Relaxed surfaces of Zr5P10O28F14 (C2/m)

Miller indices refer to the conventional cell with roughly a = 50.8 Å, b = 5.5 Å, c = 5.6 Å, beta = 96.9°. A slab's termination, or an adsorbate's site, needn't be the most stable one. Unless it was free, the lattice is the bulk crystal's, which may come from another functional.

A (001) slab (28 F, 56 O, 20 P and 10 Zr atoms), relaxed in r2SCAN+rVV10 with the first 50 atoms held:
114
Lattice="5.4855 0 0 2.7427 25.4393 0 0 0 28.6124" pbc="T T F"
P 5.485 13.693 11.826
F 2.743 11.788 11.999
Zr 2.743 4.046 12.109
O 4.002 19.124 12.056
O 6.969 19.124 12.056
P 2.743 18.333 12.326
O 5.485 21.674 12.302
O 4.225 23.832 12.634
O 6.746 23.832 12.634
Zr 5.485 8.776 12.759
O 5.485 0.938 12.864
P 5.485 23.053 12.917
F 5.485 16.705 13.018
O 1.261 3.095 13.2
O 4.224 3.095 13.2
F 5.485 13.248 13.286
O 2.743 5.637 13.442
P 5.485 2.316 13.482
F 2.743 21.398 13.6
O 1.492 7.806 13.789
O 3.993 7.806 13.789
F 2.743 18.094 13.859
F 5.485 10.259 13.971
P 2.743 7.006 14.064
F 2.743 0.659 14.165
F 5.485 22.818 14.447
P 5.485 16.47 14.548
F 2.743 13.217 14.641
F 5.485 5.382 14.753
O 4.235 15.67 14.823
O 6.736 15.67 14.823
F 5.485 2.079 15.012
P 2.743 21.161 15.13
O 5.485 17.839 15.17
F 2.743 10.228 15.327
O 4.004 20.382 15.412
O 6.967 20.382 15.412
F 2.743 6.771 15.595
P 2.743 0.424 15.696
O 2.743 22.538 15.748
Zr 2.743 14.7 15.854
O 4.225 25.084 15.979
O 6.746 25.084 15.979
O 2.743 1.802 16.311
P 5.485 5.143 16.286
Zr 5.485 19.43 16.504
O 1.26 4.352 16.557
O 4.226 4.352 16.557
F 5.485 11.689 16.613
P 2.743 9.784 16.786
F 5.485 17.367 7.487
F 2.743 22.055 8.071
F 2.743 1.317 8.637
P 5.485 17.13 9.007
F 5.485 6.042 9.228
F 2.743 13.841 9.173
O 4.233 16.337 9.302
O 6.738 16.337 9.302
O 5.485 18.499 9.641
P 2.743 21.821 9.593
F 2.743 10.88 9.81
O 4.004 21.042 9.889
O 6.967 21.042 9.889
P 2.743 1.083 10.159
O 2.743 23.197 10.22
Zr 2.743 15.362 10.329
O 1.483 0.303 10.455
O 4.003 0.303 10.455
O 2.743 2.46 10.786
P 5.485 5.804 10.751
O 1.259 5.013 11.037
O 4.226 5.013 11.037
Zr 5.485 20.085 10.98
F 5.485 12.337 11.099
P 2.743 10.438 11.269
O 5.485 7.17 11.39
O 4.213 14.401 11.537
O 6.758 14.401 11.537
Zr 2.743 24.785 11.544
O 1.472 9.723 11.556
O 4.013 9.723 11.556
O 2.743 16.964 11.704
O 5.485 6.512 16.909
O 1.47 9.075 17.076
O 4.015 9.075 17.076
O 4.215 13.754 17.057
O 6.756 13.754 17.057
Zr 2.743 24.131 17.069
O 2.743 16.306 17.223
P 5.485 13.038 17.344
F 2.743 11.139 17.513
Zr 2.743 3.392 17.633
O 4.002 18.463 17.576
O 6.969 18.463 17.576
O 5.485 21.017 17.827
P 2.743 17.673 17.861
O 4.225 23.173 18.157
O 6.746 23.173 18.157
Zr 5.485 8.114 18.284
O 5.485 0.279 18.392
P 5.485 22.394 18.454
O 1.261 2.435 18.723
O 4.225 2.435 18.723
F 5.485 12.597 18.802
P 5.485 1.656 19.019
O 2.743 4.977 18.971
O 1.49 7.139 19.31
O 3.995 7.139 19.31
F 5.485 9.636 19.44
F 2.743 17.434 19.384
P 2.743 6.346 19.606
F 5.485 22.16 19.976
F 5.485 1.422 20.542
F 2.743 6.109 21.125

A (20-1) slab (28 F, 56 O, 20 P and 10 Zr atoms), relaxed in r2SCAN+rVV10 with the first 60 atoms held:
114
Lattice="5.4855 0 0 2.7427 25.3917 0 0 0 28.9346" pbc="T T F"
Zr 5.485 0.56 11.703
F 5.485 11.74 11.698
F 2.743 14.772 11.709
O 1.492 9.306 12.053
O 3.993 9.306 12.053
O 2.743 7.113 12.186
Zr 5.485 21.242 12.177
O 1.261 4.579 12.502
O 4.224 4.579 12.502
P 2.743 8.585 12.495
O 5.485 2.401 12.643
Zr 2.743 16.483 12.57
P 5.485 3.88 12.946
F 2.743 12.004 13.028
O 4.225 25.258 12.971
O 6.746 25.258 12.971
O 5.485 23.079 13.116
O 4.002 20.537 13.43
O 6.969 20.537 13.43
P 5.485 24.558 13.416
F 5.485 7.149 13.521
O 2.743 18.353 13.55
O 4.213 15.816 13.948
O 6.758 15.816 13.948
P 2.743 19.824 13.865
F 2.743 2.411 13.973
F 2.743 8.688 14.041
F 5.485 13.709 13.966
P 5.485 15.185 14.386
F 2.743 23.092 14.443
F 5.485 3.981 14.492
P 2.743 11.887 14.549
F 5.485 18.385 14.894
O 1.47 11.257 14.986
O 4.015 11.257 14.986
F 2.743 13.363 14.969
F 5.485 24.662 14.961
P 5.485 7.249 15.069
O 5.485 8.72 15.385
F 2.743 19.924 15.413
P 2.743 2.514 15.518
O 1.26 6.536 15.505
O 4.226 6.536 15.505
O 2.743 3.993 15.819
F 5.485 15.069 15.907
O 1.482 1.815 15.964
O 4.003 1.815 15.964
P 2.743 23.193 15.988
O 2.743 24.672 16.292
Zr 5.485 10.589 16.364
P 5.485 18.488 16.44
O 4.004 22.494 16.432
O 6.967 22.494 16.432
O 5.485 19.959 16.749
Zr 2.743 5.831 16.758
O 4.235 17.767 16.881
O 6.736 17.767 16.881
Zr 5.485 1.121 17.231
F 5.485 12.3 17.226
F 2.743 15.333 17.237
F 2.743 11.441 7.508
F 5.485 6.592 7.982
F 2.743 1.847 8.434
F 2.743 22.532 8.906
P 2.743 11.334 9.034
F 2.743 12.805 9.441
F 5.485 17.826 9.359
P 5.485 6.691 9.521
O 1.47 10.693 9.459
O 4.015 10.693 9.459
O 5.485 8.163 9.848
P 2.743 1.953 9.971
O 1.259 5.98 9.971
O 4.226 5.98 9.971
O 2.743 3.434 10.279
O 1.482 1.258 10.431
O 4.003 1.258 10.431
P 2.743 22.636 10.443
Zr 5.485 10.029 10.845
O 2.743 24.116 10.754
P 5.485 17.931 10.895
O 4.004 21.941 10.902
O 6.967 21.941 10.902
Zr 2.743 5.269 11.225
O 5.485 19.408 11.208
O 4.232 17.224 11.357
O 6.739 17.224 11.357
O 1.49 9.848 17.578
O 3.996 9.848 17.578
O 2.743 7.665 17.727
Zr 5.485 21.803 17.71
O 1.261 5.132 18.033
O 4.225 5.132 18.033
P 2.743 9.142 18.039
Zr 2.743 17.044 18.09
O 5.485 2.956 18.18
O 1.482 0.423 18.503
O 4.003 0.423 18.503
P 5.485 4.437 18.491
O 5.485 23.638 18.656
O 4.002 21.092 18.964
O 6.969 21.092 18.964
P 5.485 25.12 18.964
O 2.743 18.91 19.087
P 2.743 20.381 19.413
F 5.485 14.268 19.494
O 4.213 16.379 19.476
O 6.758 16.379 19.476
F 2.743 9.246 19.576
P 5.485 15.739 19.9
F 5.485 4.54 20.029
F 5.485 25.225 20.5
F 2.743 20.48 20.953
F 5.485 15.631 21.427

A (100) slab (14 F, 28 O, 10 P and 5 Zr atoms), relaxed in r2SCAN+rVV10 with the first 39 atoms held:
57
Lattice="5.4855 0 0 0 5.5562 0 0 0 39.8171" pbc="T T F"
P 0 4.593 12.005
F 0 0.584 12.058
O 2.743 1.925 12.162
O 0 4.136 13.438
F 2.743 5.469 13.537
P 2.743 1.463 13.593
O 1.483 1.824 14.347
O 4.002 1.824 14.347
Zr 0 3 15.175
O 1.482 4.196 15.991
O 4.004 4.196 15.991
P 2.743 4.567 16.731
F 2.743 0.559 16.787
O 0 1.88 16.908
O 2.743 4.116 18.172
P 0 1.432 18.349
F 0 5.441 18.296
O 1.261 1.805 19.09
O 4.225 1.805 19.09
Zr 2.743 2.996 19.909
O 1.261 4.187 20.727
O 4.225 4.187 20.727
F 0 0.551 21.521
P 0 4.559 21.468
O 2.743 1.875 21.645
O 0 4.111 22.909
F 2.743 5.433 23.03
P 2.743 1.424 23.086
O 1.482 1.796 23.826
O 4.004 1.796 23.826
Zr 0 2.992 24.642
O 1.483 4.167 25.47
O 4.002 4.167 25.47
P 2.743 4.529 26.224
F 2.743 0.523 26.28
O 0 1.855 26.379
O 2.743 4.067 27.655
P 0 1.399 27.812
F 0 5.407 27.759
F 0 1.894 7.461
F 0 5.445 8.715
F 2.743 4.173 8.818
P 0 1.404 8.911
O 1.273 1.804 9.566
O 4.212 1.804 9.566
Zr 2.743 3.091 10.399
O 1.25 4.223 11.246
O 4.235 4.223 11.246
O 1.25 1.768 28.571
O 4.235 1.768 28.571
Zr 2.743 2.9 29.418
O 1.273 4.188 30.251
O 4.212 4.188 30.251
P 0 4.587 30.906
F 2.743 1.818 30.999
F 0 0.546 31.102
F 0 4.097 32.356
